Relaxed crystal structures

ZrGe (Pnma), relaxed in LDA:
{"group": "Pnma", "cell": {"a": 6.976, "b": 3.856, "c": 5.327}, "sites": [["Zr", "4c", 0.1769, 0.25, 0.1312], ["Ge", "4c", 0.0475, 0.25, 0.6527]]}

RhGe (Pnma), relaxed in LDA:
{"group": "Pnma", "cell": {"a": 5.607, "b": 3.261, "c": 6.359}, "sites": [["Rh", "4c", 0.0057, 0.25, 0.2023], ["Ge", "4c", 0.1925, 0.25, 0.5649]]}
